Relaxed crystal structures

Li2Fe12P7 (P-6), relaxed in r2SCAN:
{"group": "P-6", "cell": {"a": 9.154, "c": 3.47}, "sites": [["Li", "1a", 0, 0, 0], ["Li", "1d", "1/3", "2/3", 0.5], ["Fe", "3j", 0.0936, 0.3817, 0], ["Fe", "3j", 0.3952, 0.2261, 0], ["Fe", "3k", 0.0666, 0.7769, 0.5], ["Fe", "3k", 0.541, 0.1157, 0.5], ["P", "1e", "2/3", "1/3", 0], ["P", "3j", 0.0845, 0.6229, 0], ["P", "3k", 0.2526, 0.0593, 0.5]]}

Fe6Ga2B (P-3m1), relaxed in r2SCAN:
{"group": "P-3m1", "cell": {"a": 5.283, "c": 4.341}, "sites": [["Fe", "6i", 0.829, 0.171, 0.2802], ["Ga", "2d", "1/3", "2/3", 0.2201], ["B", "1a", 0, 0, 0]]}
